Relaxed structures: P6/mmm TiB2(10-11) on P63/mmc C(0001)

5 cells of TiB2(10-11) on 12 of C(0001), with [4-51-3] along [1-100]; the film is strained by +2.5% and −2.6% in the plane and +0.2% along its normal. The learned potential PET-MAD placed the film on the substrate, for up to three pairs of terminations. DFT then relaxed up to 6 Å on each side of the interface, with the rest of the substrate held and the rest of the film rigid, and the same atoms of each slab alone.

The interface (60 B, 96 C and 30 Ti atoms), relaxed in r2SCAN+rVV10:
186
Lattice="0 8.5078 0 -7.368 -4.2539 0 0 0 38.4" pbc="T T F"
C -4.931 -2.84 7.173
C -6.159 -2.132 7.173
C -3.703 -2.132 7.173
C -6.159 -0.713 7.173
C -3.703 -0.713 7.173
C -1.247 -0.713 7.173
C -4.931 -0.005 7.173
C -2.475 -0.005 7.173
C -0.019 -0.005 7.173
C -4.931 1.413 7.173
C -2.475 1.413 7.173
C -0.019 1.413 7.173
C -6.159 2.122 7.173
C -3.703 2.122 7.173
C -1.247 2.122 7.173
C -6.159 3.54 7.173
C -3.703 3.54 7.173
C -1.247 3.541 7.173
C -4.931 4.249 7.173
C -2.475 4.249 7.173
C -0.019 4.249 7.173
C -2.475 5.668 7.173
C -0.019 5.668 7.173
C -1.247 6.376 7.173
C -6.146 -3.547 10.676
C -6.146 -2.129 10.676
C -3.69 -2.129 10.676
C -4.918 -1.42 10.676
C -2.462 -1.42 10.676
C -4.918 -0.002 10.676
C -2.462 -0.002 10.676
C -0.006 -0.002 10.676
C -6.146 0.707 10.676
C -3.69 0.707 10.676
C -1.234 0.707 10.676
C -6.146 2.125 10.676
C -3.69 2.125 10.676
C -1.234 2.125 10.676
C -4.918 2.834 10.676
C -2.462 2.834 10.676
C -0.006 2.834 10.676
C -4.918 4.252 10.676
C -2.462 4.252 10.676
C -0.006 4.252 10.676
C -3.69 4.961 10.676
C -1.234 4.961 10.676
C -1.234 6.379 10.676
C -0.006 7.088 10.676
C -7.222 -2.908 14.061
C -5.995 -2.199 14.059
C -5.991 -0.782 14.061
C -3.536 -0.784 14.062
C -7.221 -0.072 14.06
C -4.765 -0.072 14.059
C -2.311 -0.072 14.063
C -7.22 1.345 14.061
C -4.764 1.345 14.059
C -2.309 1.345 14.063
C -5.994 2.055 14.058
C -3.539 2.056 14.061
C -1.084 2.056 14.061
C -5.995 3.472 14.059
C -3.538 3.473 14.06
C -1.079 3.473 14.062
C -7.224 4.183 14.06
C -4.768 4.182 14.058
C -2.311 4.181 14.06
C -4.765 5.599 14.06
C -2.308 5.598 14.06
C -3.538 6.307 14.061
C -1.082 6.309 14.058
C -1.081 7.725 14.06
C -5.921 -2.245 17.385
C -7.149 -1.534 17.407
C -4.696 -1.536 17.396
C -7.148 -0.117 17.402
C -4.695 -0.119 17.403
C -2.237 -0.12 17.421
C -5.922 0.594 17.399
C -3.469 0.591 17.416
C -1.009 0.59 17.41
C -5.921 2.01 17.384
C -3.465 2.008 17.415
C -1.007 2.008 17.419
C -7.151 2.72 17.374
C -4.694 2.719 17.399
C -2.239 2.719 17.414
C -7.148 4.135 17.381
C -4.694 4.136 17.386
C -2.236 4.136 17.4
C -5.924 4.847 17.375
C -3.467 4.844 17.401
C -1.011 4.847 17.392
C -3.466 6.261 17.406
C -1.008 6.263 17.384
C -2.239 6.97 17.409
B -6.366 -3.066 20.671
B -4.892 -0.513 20.669
B -3.419 2.038 20.669
B -1.946 4.59 20.669
B -0.472 7.143 20.671
Ti -2.692 -0.081 20.945
Ti -7.116 0.767 20.947
Ti -1.22 2.468 20.946
Ti -5.641 3.321 20.949
Ti -4.166 5.876 20.946
B -6.2 -1.46 21.154
B -0.306 0.241 21.154
B -4.727 1.092 21.156
B -3.254 3.644 21.155
B -1.78 6.196 21.154
B -7.184 -0.893 22.579
B -1.289 0.809 22.579
B -5.71 1.659 22.579
B -4.237 4.212 22.579
B -2.763 6.764 22.579
Ti -6.331 -3.086 22.971
Ti -4.857 -0.534 22.971
Ti -3.384 2.018 22.97
Ti -1.911 4.57 22.971
Ti -0.437 7.122 22.971
B -2.52 -0.182 23.272
B -6.941 0.669 23.272
B -1.046 2.37 23.273
B -5.468 3.221 23.272
B -3.994 5.774 23.272
B -4.954 -2.18 24.645
B -3.48 0.372 24.645
B -2.006 2.924 24.645
B -6.427 3.775 24.645
B -0.533 5.477 24.645
Ti -7.049 -0.97 24.974
Ti -1.155 0.731 24.974
Ti -5.576 1.582 24.974
Ti -4.102 4.134 24.974
Ti -2.629 6.687 24.974
B -6.18 -3.174 25.319
B -4.707 -0.621 25.319
B -3.233 1.931 25.319
B -1.76 4.483 25.319
B -0.286 7.036 25.319
B -7.156 -2.61 26.671
B -5.683 -0.058 26.671
B -4.209 2.494 26.671
B -2.736 5.047 26.671
B -1.262 7.599 26.671
Ti -4.824 -2.255 27.014
Ti -3.35 0.298 27.014
Ti -1.877 2.85 27.014
Ti -6.298 3.701 27.014
Ti -0.403 5.402 27.014
B -6.914 -1.048 27.337
B -1.02 0.654 27.337
B -5.441 1.505 27.337
B -3.967 4.057 27.337
B -2.494 6.609 27.337
B -3.456 -1.343 28.705
B -1.983 1.209 28.705
B -6.404 2.06 28.705
B -0.509 3.762 28.705
B -4.93 4.612 28.705
Ti -7.017 -2.69 29.019
Ti -5.544 -0.138 29.019
Ti -4.07 2.415 29.019
Ti -2.596 4.967 29.019
Ti -1.123 7.519 29.019
B -4.689 -2.331 29.384
B -3.216 0.221 29.384
B -1.742 2.773 29.384
B -6.163 3.624 29.384
B -0.268 5.326 29.384
B -5.645 -1.779 30.845
B -4.171 0.773 30.845
B -2.698 3.326 30.845
B -7.118 4.177 30.845
B -1.224 5.878 30.845
Ti -3.267 -1.451 31.019
Ti -1.793 1.101 31.019
Ti -6.214 1.952 31.019
Ti -0.319 3.653 31.019
Ti -4.74 4.504 31.019
B -6.948 -2.729 31.323
B -5.475 -0.176 31.323
B -4.001 2.376 31.323
B -2.527 4.928 31.323
B -1.054 7.481 31.323

The strained slab of P6/mmm TiB2(10-11) alone (60 B and 30 Ti atoms), relaxed in r2SCAN+rVV10:
90
Lattice="0 8.5078 0 -7.368 -4.2539 0 0 0 24" pbc="T T F"
B -6.431 -3.031 6.67
B -4.957 -0.478 6.67
B -3.484 2.074 6.67
B -2.01 4.627 6.67
B -0.537 7.179 6.67
Ti -2.759 -0.046 6.951
Ti -7.179 0.805 6.951
Ti -1.285 2.506 6.951
Ti -5.706 3.357 6.951
Ti -4.232 5.909 6.951
B -6.265 -1.425 7.159
B -0.37 0.277 7.159
B -4.791 1.128 7.159
B -3.318 3.68 7.159
B -1.844 6.232 7.159
B -7.245 -0.859 8.585
B -1.351 0.843 8.585
B -5.771 1.693 8.585
B -4.298 4.246 8.585
B -2.824 6.798 8.585
Ti -6.393 -3.053 8.974
Ti -4.919 -0.5 8.974
Ti -3.445 2.052 8.974
Ti -1.972 4.604 8.974
Ti -0.498 7.157 8.974
B -2.581 -0.149 9.278
B -7.002 0.702 9.278
B -1.107 2.404 9.278
B -5.528 3.255 9.278
B -4.055 5.807 9.278
B -5.014 -2.147 10.651
B -3.541 0.405 10.651
B -2.067 2.958 10.651
B -6.488 3.809 10.651
B -0.593 5.51 10.651
Ti -7.109 -0.937 10.979
Ti -1.215 0.764 10.979
Ti -5.636 1.615 10.979
Ti -4.162 4.168 10.979
Ti -2.689 6.72 10.979
B -6.241 -3.14 11.324
B -4.767 -0.588 11.324
B -3.294 1.964 11.324
B -1.82 4.517 11.324
B -0.346 7.069 11.324
B -7.217 -2.577 12.677
B -5.743 -0.025 12.677
B -4.269 2.528 12.677
B -2.796 5.08 12.677
B -1.322 7.632 12.677
Ti -4.884 -2.221 13.019
Ti -3.411 0.331 13.019
Ti -1.937 2.883 13.019
Ti -6.358 3.734 13.019
Ti -0.463 5.436 13.019
B -6.975 -1.014 13.342
B -1.08 0.687 13.342
B -5.501 1.538 13.342
B -4.028 4.09 13.342
B -2.554 6.643 13.342
B -3.517 -1.31 14.711
B -2.043 1.243 14.711
B -6.464 2.093 14.711
B -0.569 3.795 14.711
B -4.99 4.646 14.711
Ti -7.078 -2.657 15.025
Ti -5.604 -0.105 15.025
Ti -4.13 2.448 15.025
Ti -2.657 5 15.025
Ti -1.183 7.553 15.025
B -4.75 -2.298 15.389
B -3.276 0.254 15.389
B -1.802 2.807 15.389
B -6.223 3.658 15.389
B -0.329 5.359 15.389
B -5.705 -1.746 16.851
B -4.231 0.807 16.851
B -2.758 3.359 16.851
B -7.179 4.21 16.851
B -1.284 5.912 16.851
Ti -3.327 -1.418 17.025
Ti -1.853 1.134 17.025
Ti -6.274 1.985 17.025
Ti -0.38 3.687 17.025
Ti -4.8 4.537 17.025
B -7.009 -2.695 17.328
B -5.535 -0.143 17.328
B -4.061 2.409 17.328
B -2.588 4.962 17.328
B -1.114 7.514 17.328
